Relaxed crystal structures

Ag18Bi5WSe18 (P1), relaxed in r2SCAN+rVV10:
{"group": "P1", "cell": {"a": 11.747, "b": 11.674, "c": 13.784, "alpha": 114.52, "beta": 112.73, "gamma": 119.85}, "sites": [["Ag", "1a", 0.0272, 0.0643, 0.3315], ["Ag", "1a", 0.5268, 0.2023, 0.3296], ["Ag", "1a", 0.6822, 0.6625, 0.4047], ["Ag", "1a", -0.1026, 0.3513, 0.5201], ["Ag", "1a", 1.097, 1.0033, 0.7473], ["Ag", "1a", 0.5161, 0.016, 0.5162], ["Ag", "1a", 0.1093, 0.7409, 0.8309], ["Ag", "1a", 0.4949, 0.7942, 0.5814], ["Ag", "1a", 0.0298, -0.018, 0.5008], ["Ag", "1a", 0.0046, 0.0506, 0.9136], ["Ag", "1a", 0.9745, 0.5318, 0.9794], ["Ag", "1a", 0.4616, 0.6523, 0.7175], ["Ag", "1a", 0.0654, 0.3607, 1.1155], ["Ag", "1a", 0.5224, 0.5065, 0.8352], ["Ag", "1a", 0.4569, 0.8694, 1.026], ["Ag", "1a", -0.0066, 0.7233, 0.2118], ["Ag", "1a", 1.1366, 0.3776, 0.3633], ["Ag", "1a", 0.4697, 0.4417, 0.0056], ["W", "1a", 0.1389, 0.0717, 0.1665], ["Bi", "1a", 0.6377, 0.5651, 0.6646], ["Bi", "1a", 0.0583, 0.6709, 0.4878], ["Bi", "1a", 0.6091, 0.1869, -0.0247], ["Bi", "1a", 0.1396, 0.3991, 0.8458], ["Bi", "1a", 0.631, -0.1033, 0.333], ["Se", "1a", 0.853, 0.0029, 0.6783], ["Se", "1a", 0.1664, 0.313, 0.6291], ["Se", "1a", 0.8547, 0.3533, 0.6882], ["Se", "1a", 0.8397, 0.5998, 0.5585], ["Se", "1a", 0.3103, 0.1364, 0.3998], ["Se", "1a", 0.4104, 0.4699, 0.3985], ["Se", "1a", 0.8693, 0.6888, 0.9799], ["Se", "1a", 0.2689, 0.0837, 1.0631], ["Se", "1a", 0.8744, 0.0175, 1.0312], ["Se", "1a", 0.7325, 0.1728, 0.8505], ["Se", "1a", 0.3407, 0.7824, 0.7788], ["Se", "1a", 0.379, 0.1637, 0.78], ["Se", "1a", 0.8495, 0.2825, 0.2991], ["Se", "1a", 0.1833, 0.6726, 0.3392], ["Se", "1a", 0.796, 0.6084, 0.2709], ["Se", "1a", 0.6494, 0.802, 0.1254], ["Se", "1a", 0.3446, 0.491, 0.1344], ["Se", "1a", 0.3539, 0.8448, 0.1622]]}
